Relaxed structures: Ru(0001) on BaO-ended BaSnO3(001) (cubic perovskite structure)

The metal film is strained to fit the substrate, and the learned potential PET-MAD placed it. DFT then relaxed the substrate's upper half and the film's two nearest planes, with the rest of the film rigid.

The substrate's slab alone (12 Ba, 36 O and 12 Sn atoms), relaxed in r2SCAN+rVV10:
60
Lattice="4.1183 8.2366 0 -8.2366 8.2366 0 0 0 26.7451" pbc="T T F"
Sn -2.059 2.059 5.517
O 0 2.059 5.5
O -2.059 4.118 5.5
O 2.06 4.118 5.5
Sn -6.177 6.177 5.517
O -4.118 6.177 5.5
Sn -2.059 6.177 5.517
O 0 6.177 5.5
Sn 2.059 6.177 5.517
O -6.177 8.236 5.5
O -2.059 8.236 5.5
O 2.06 8.236 5.5
Sn -6.177 10.295 5.517
O -4.118 10.296 5.5
Sn -2.059 10.295 5.517
O 0 10.296 5.5
O -2.059 12.354 5.5
O -4.118 14.414 5.5
Ba 0 0 7.528
O -2.059 2.059 7.528
Ba -4.118 4.118 7.528
Ba 0 4.118 7.528
O -6.178 6.178 7.528
O -2.059 6.178 7.528
O 2.059 6.178 7.528
Ba -4.118 8.237 7.528
Ba 0 8.237 7.528
O -6.178 10.296 7.528
O -2.059 10.296 7.528
Ba -4.118 12.355 7.528
Sn -2.059 2.059 9.621
O 0 2.059 9.592
O -2.059 4.118 9.592
O 2.059 4.118 9.592
Sn -6.177 6.177 9.621
O -4.118 6.177 9.592
Sn -2.059 6.177 9.621
O 0 6.177 9.592
Sn 2.059 6.177 9.621
O -6.177 8.237 9.592
O -2.059 8.237 9.592
O 2.059 8.237 9.592
Sn -6.177 10.296 9.621
O -4.118 10.296 9.592
Sn -2.059 10.296 9.621
O 0 10.296 9.592
O -2.059 12.355 9.592
O -4.118 14.414 9.592
Ba 0 0 11.535
Ba -4.119 4.118 11.535
Ba 0 4.118 11.535
Ba -4.119 8.236 11.535
Ba 0 8.236 11.535
Ba -4.119 12.354 11.535
O -2.059 2.06 11.656
O -6.177 6.178 11.656
O -2.059 6.178 11.656
O 2.059 6.178 11.656
O -6.177 10.296 11.656
O -2.059 10.296 11.656

The strained film alone (68 Ru atoms), relaxed in r2SCAN+rVV10:
68
Lattice="4.1183 8.2366 0 -8.2366 8.2366 0 0 0 26.7451" pbc="T T F"
Ru -0.663 2.714 13.926
Ru 1.033 4.652 13.926
Ru -1.632 5.136 13.926
Ru -4.296 5.621 13.926
Ru 2.729 6.59 13.926
Ru 0.064 7.074 13.926
Ru -2.601 7.559 13.926
Ru -5.266 8.043 13.926
Ru -7.93 8.528 13.926
Ru 1.76 9.012 13.926
Ru -0.905 9.497 13.926
Ru -3.57 9.981 13.926
Ru -6.235 10.466 13.926
Ru 0.791 11.435 13.926
Ru -1.874 11.919 13.926
Ru -4.539 12.404 13.926
Ru -2.843 14.342 13.926
Ru 0.544 1.776 16.016
Ru -2.12 2.261 16.016
Ru -0.424 4.199 16.016
Ru -3.089 4.683 16.016
Ru 1.271 6.137 16.016
Ru -1.393 6.621 16.016
Ru -4.058 7.106 16.016
Ru -6.723 7.59 16.016
Ru 2.967 8.075 16.016
Ru 0.302 8.559 16.016
Ru -2.362 9.044 16.016
Ru -5.027 9.528 16.016
Ru -0.667 10.982 16.016
Ru -3.332 11.466 16.016
Ru -5.996 11.951 16.016
Ru -1.636 13.404 16.016
Ru -4.301 13.889 16.016
Ru -0.665 2.71 18.174
Ru 1.031 4.648 18.174
Ru -1.634 5.133 18.174
Ru -4.299 5.617 18.174
Ru 2.727 6.586 18.174
Ru 0.062 7.071 18.174
Ru -2.603 7.556 18.174
Ru -5.268 8.04 18.174
Ru -7.932 8.524 18.174
Ru 1.758 9.009 18.174
Ru -0.907 9.493 18.174
Ru -3.572 9.978 18.174
Ru -6.237 10.463 18.174
Ru 0.789 11.432 18.174
Ru -1.876 11.916 18.174
Ru -4.541 12.4 18.174
Ru -2.845 14.338 18.174
Ru 0.546 1.742 20.302
Ru -2.118 2.226 20.302
Ru -0.422 4.164 20.302
Ru -3.087 4.649 20.302
Ru 1.273 6.102 20.302
Ru -1.391 6.587 20.302
Ru -4.056 7.071 20.302
Ru -6.721 7.556 20.302
Ru 2.969 8.04 20.302
Ru 0.304 8.524 20.302
Ru -2.361 9.009 20.302
Ru -5.025 9.493 20.302
Ru -0.665 10.947 20.302
Ru -3.33 11.432 20.302
Ru -5.994 11.916 20.302
Ru -1.634 13.37 20.302
Ru -4.299 13.854 20.302
